Relaxed crystal structures

KScCl4 (Cmcm), relaxed in r2SCAN+rVV10:
{"group": "Cmcm", "cell": {"a": 5.078, "b": 13.557, "c": 9.628}, "sites": [["K", "4c", 0, 0.2919, 0.25], ["Sc", "4a", 0, 0, 0], ["Cl", "4b", 0, 0.5, 0], ["Cl", "4c", 0, 0.0558, 0.25], ["Cl", "8f", 0, 0.1716, 0.5646]]}

ScTeCl (Pmmn), relaxed in r2SCANh:
{"group": "Pmmn", "origin": 2, "cell": {"a": 3.903, "b": 5.826, "c": 7.899}, "sites": [["Sc", "2b", 0.25, 0.75, 0.145], ["Te", "2a", 0.25, 0.25, 0.1292], ["Cl", "2a", 0.25, 0.25, 0.653]]}

Sc2Cl3 (C2/m), relaxed in r2SCAN+rVV10:
{"group": "C2/m", "cell": {"a": 15.011, "b": 3.529, "c": 9.635, "beta": 119.49}, "sites": [["Sc", "4i", 0.08, 0, 0.9527], ["Sc", "4i", 0.6335, 0, 0.2895], ["Cl", "4i", 0.7182, 0, 0.1174], ["Cl", "4i", 0.4552, 0, 0.2629], ["Cl", "4i", 0.1607, 0, 0.507]]}

ScICl4 (C2/m), relaxed in r2SCAN+rVV10:
{"group": "C2/m", "cell": {"a": 11.44, "b": 3.784, "c": 8.081, "beta": 107.05}, "sites": [["Sc", "2a", 0, 0, 0], ["I", "2c", 0, 0, 0.5], ["Cl", "4i", 0.3807, 0, 0.0748], ["Cl", "4i", 0.1412, 0, 0.3035]]}

ScBr3Cl2 (C2/m), relaxed in r2SCAN+rVV10:
{"group": "C2/m", "cell": {"a": 11.499, "b": 3.734, "c": 8.016, "beta": 103.7}, "sites": [["Sc", "2a", 0, 0, 0], ["Br", "2c", 0, 0, 0.5], ["Cl", "4i", 0.3827, 0, 0.0887], ["Br", "4i", 0.1492, 0, 0.3098]]}

ScI3Cl2 (C2/m), relaxed in r2SCAN+rVV10:
{"group": "C2/m", "cell": {"a": 11.799, "b": 3.881, "c": 8.84, "beta": 104.79}, "sites": [["Sc", "2a", 0, 0, 0], ["I", "2c", 0, 0, 0.5], ["Cl", "4i", 0.3895, 0, 0.0807], ["I", "4i", 0.1639, 0, 0.3028]]}

ScI3Cl2 (C2/c), relaxed in r2SCAN+rVV10:
{"group": "C2/c", "cell": {"a": 7.715, "b": 19.127, "c": 6.254, "beta": 99.37}, "sites": [["Sc", "4e", 0, 0.0505, 0.25], ["I", "4d", 0.25, 0.25, 0.5], ["I", "8f", 0.2352, 0.1548, 0.1304], ["Cl", "8f", 0.1835, 0.9578, 0.1135]]}

ScI3Cl2 (C2/c), relaxed in r2SCAN+rVV10:
{"group": "C2/c", "cell": {"a": 17.931, "b": 8.322, "c": 6.481, "beta": 107.61}, "sites": [["Sc", "4e", 0, 0.8947, 0.25], ["I", "4c", 0.25, 0.25, 0], ["I", "8f", 0.0954, 0.3598, 0.0005], ["Cl", "8f", 0.0817, 0.902, 1.0007]]}

ScI3Cl2 (C2/m), relaxed in r2SCAN+rVV10:
{"group": "C2/m", "cell": {"a": 6.582, "b": 12.262, "c": 11.5, "beta": 94.7}, "sites": [["Sc", "4g", 0, 0.1701, 0], ["I", "4i", 0.1651, 0, 0.1523], ["I", "8j", 0.5713, 0.1623, 0.3945], ["Cl", "8j", 0.6982, 0.1871, 0.1188]]}

ScTeCl (P42/mmc), relaxed in r2SCAN+rVV10:
{"group": "P4_2/mmc", "cell": {"a": 7.871, "c": 5.81}, "sites": [["Sc", "4j", 0.2665, 0, 0], ["Te", "4l", 0.2569, 0, 0.5], ["Cl", "4k", 0.2169, 0.5, 0.5]]}

ScTeCl (C2/m), relaxed in r2SCAN+rVV10:
{"group": "I2/m", "cell": {"a": 6.715, "b": 3.934, "c": 13.047, "beta": 97.32}, "sites": [["Sc", "4i", 0.0107, 0, 0.2548], ["Te", "4i", 0.2943, 0, 0.1111], ["Cl", "4i", 0.69, 0, 0.3489]]}
